Relaxed point defects in LaV3O9 (P21/m)

Each is one defect in a periodic cell, named by the atoms that it adds and removes. Nearby atoms may have rearranged, and its site needn't be the most stable one. Unless it was free, the lattice is the bulk crystal's, which may come from another functional.

One interstitial H atom (HLa4O36V12, net moment 1 μB), relaxed in r2SCAN with the lattice free:
53
Lattice="3.6833 0.146 7.2887 6.264 0.0491 -7.3378 -8.4704 9.2926 -7.1686" pbc="T T T"
O -1.105 8.569 -10.474
V -1.789 7.033 -9.81
O 2.987 3.683 -8.991
O -4.259 9.108 -8.363
O 0.642 9.234 -8.408
O 0.415 4.673 -8.272
O -1.485 7.025 -8.169
La -3.954 6.849 -7.26
La 1.009 6.937 -7.287
O 4.232 2.413 -6.401
O 2.33 4.758 -6.265
O -5.267 8.318 -5.737
O -0.282 8.391 -5.75
O -0.254 5.725 -5.578
O 2.466 7.18 -5.262
O -2.503 7.087 -5.218
V 3.211 5.504 -5.066
V -1.759 5.415 -5.049
V -6.696 8.685 -5.03
V -1.695 8.781 -5.029
V 4.548 2.395 -4.766
O 1.183 2.375 -4.697
O 6.176 2.529 -4.731
O 3.916 0.836 -4.103
O -1.221 3.77 -4.083
O 3.743 3.847 -4.085
O -2.305 5.595 -3.156
O 2.699 5.726 -3.179
O -2.415 8.61 -3.145
O 0.266 7.046 -2.567
O -4.715 6.977 -2.54
V -3.086 7.073 -2.503
V 3.281 0.615 -2.262
V 8.13 0.778 -2.267
V -1.773 3.956 -2.184
V 3.214 4.048 -2.173
O -1.025 2.284 -2.03
O 3.914 2.41 -1.958
O 1.68 3.82 -1.661
H 0.972 0.332 -1.599
O 1.621 1.05 -1.518
O 6.726 1.15 -1.532
O -0.907 4.69 -0.967
O -2.781 7.074 -0.86
La 0.445 2.582 0.029
La 5.4 2.616 0.011
O 2.929 2.465 0.915
O 1.042 4.841 1.025
O 0.85 0.235 1.089
O 5.861 0.344 1.097
O -1.548 5.764 1.734
V 3.236 2.435 2.553
O 2.528 0.906 3.192
